Relaxed structures: Im-3m W(100) on Fm-3m Cu(100)

5 cells of W(100) on 8 of Cu(100), with [012] along [001]; the film is strained by +1.1% and +1.1% in the plane and −0.7% along its normal. The learned potential PET-MAD placed the film on the substrate, for up to three pairs of terminations. DFT then relaxed up to 6 Å on each side of the interface, with the rest of the substrate held and the rest of the film rigid, and the same atoms of each slab alone.

The interface (Cu56W40), relaxed in r2SCAN+rVV10:
96
Lattice="5.0479 5.0479 0 -5.0479 5.0479 0 0 0 38.4" pbc="T T F"
Cu 0 2.523 7.53
Cu -2.524 5.047 7.53
Cu 0 5.047 7.53
Cu 2.524 5.047 7.53
Cu -2.524 7.571 7.53
Cu 0 7.571 7.53
Cu 2.524 7.571 7.53
Cu 0 10.095 7.53
Cu 1.261 1.261 9.248
Cu -1.263 3.784 9.248
Cu 1.261 3.784 9.248
Cu 3.785 3.785 9.248
Cu -1.263 6.308 9.248
Cu 1.261 6.308 9.248
Cu 3.785 6.308 9.248
Cu 1.261 8.832 9.248
Cu 0.001 0.001 11.026
Cu -2.523 2.525 11.026
Cu 0.001 2.525 11.026
Cu 2.525 2.525 11.026
Cu -2.523 5.049 11.026
Cu 0.001 5.049 11.026
Cu 2.525 5.049 11.026
Cu 0.001 7.573 11.026
Cu -1.262 1.262 12.78
Cu 1.262 1.262 12.78
Cu -3.786 3.786 12.78
Cu -1.262 3.786 12.78
Cu 1.262 3.786 12.78
Cu 3.786 3.786 12.78
Cu -1.262 6.31 12.78
Cu 1.262 6.31 12.78
Cu -0.013 2.538 14.547
Cu -5.038 5.042 14.542
Cu 2.489 5.02 14.543
Cu -2.527 7.548 14.542
Cu 0.013 7.527 14.546
Cu 2.513 7.575 14.543
Cu -0.019 5.036 14.561
Cu -2.496 5.051 14.553
Cu 3.734 6.313 16.224
Cu -1.268 8.752 16.231
Cu -3.742 3.767 16.285
Cu -3.754 6.324 16.288
Cu -1.263 3.834 16.421
Cu 1.189 3.77 16.372
Cu 1.215 6.237 16.378
Cu -1.214 6.251 16.446
Cu 4.987 5.026 17.794
Cu 2.529 7.511 17.979
Cu -2.475 7.586 18.001
Cu -0.098 2.386 18.123
Cu 2.573 4.926 18.057
Cu 0.147 7.658 18.207
Cu -2.737 5.19 18.343
Cu -0.013 4.973 18.504
W 1.258 3.013 20.145
W -1.846 3.614 20.14
W 1.936 6.153 20.135
W -1.23 6.808 20.151
W -0.044 9.869 20.231
W 0.017 4.882 21.638
W -0.956 1.791 21.696
W 3.068 3.891 21.717
W -3.068 5.84 21.656
W 0.986 7.942 21.692
W 1.027 2.861 23.265
W -1.998 3.852 23.255
W 2.011 5.894 23.265
W -1.015 6.869 23.263
W 0.009 9.918 23.317
W -0.995 1.843 24.823
W 3.032 3.867 24.828
W 0.006 4.869 24.822
W -3.021 5.87 24.817
W 1.006 7.898 24.824
W 1.015 2.848 26.416
W -2.014 3.857 26.416
W 2.025 5.877 26.416
W -1.004 6.886 26.416
W 0.006 9.915 26.416
W -1.004 1.839 27.943
W 3.035 3.858 27.943
W 0.006 4.868 27.943
W -3.023 5.877 27.943
W 1.016 7.897 27.943
W 1.017 2.849 29.589
W -2.012 3.859 29.589
W 2.026 5.878 29.589
W -1.002 6.888 29.589
W 0.007 9.916 29.589
W -0.997 1.839 30.957
W 3.042 3.858 30.957
W 0.013 4.868 30.957
W -3.016 5.878 30.957
W 1.022 7.897 30.957

The strained slab of Im-3m W(100) alone (W40), relaxed in r2SCAN+rVV10:
40
Lattice="5.0479 5.0479 0 -5.0479 5.0479 0 0 0 24" pbc="T T F"
W 0.967 2.673 6.656
W -2.062 3.683 6.656
W 1.976 5.702 6.656
W -1.052 6.711 6.656
W -0.043 9.74 6.656
W -1.054 1.664 8.018
W 2.984 3.683 8.018
W -0.045 4.693 8.018
W -3.073 5.702 8.018
W 0.965 7.721 8.018
W 0.965 2.673 9.665
W -2.064 3.683 9.665
W 1.974 5.702 9.665
W -1.054 6.712 9.665
W -0.045 9.74 9.665
W -1.055 1.664 11.192
W 2.984 3.683 11.192
W -0.045 4.693 11.192
W -3.074 5.702 11.192
W 0.964 7.721 11.192
W 0.964 2.673 12.796
W -2.064 3.683 12.796
W 1.974 5.702 12.796
W -1.055 6.712 12.796
W -0.045 9.74 12.796
W -1.054 1.665 14.323
W 2.984 3.684 14.323
W -0.045 4.693 14.323
W -3.074 5.703 14.323
W 0.965 7.722 14.323
W 0.966 2.675 15.969
W -2.063 3.684 15.969
W 1.976 5.704 15.969
W -1.053 6.713 15.969
W -0.043 9.742 15.969
W -1.048 1.665 17.337
W 2.991 3.684 17.337
W -0.038 4.694 17.337
W -3.067 5.703 17.337
W 0.972 7.722 17.337
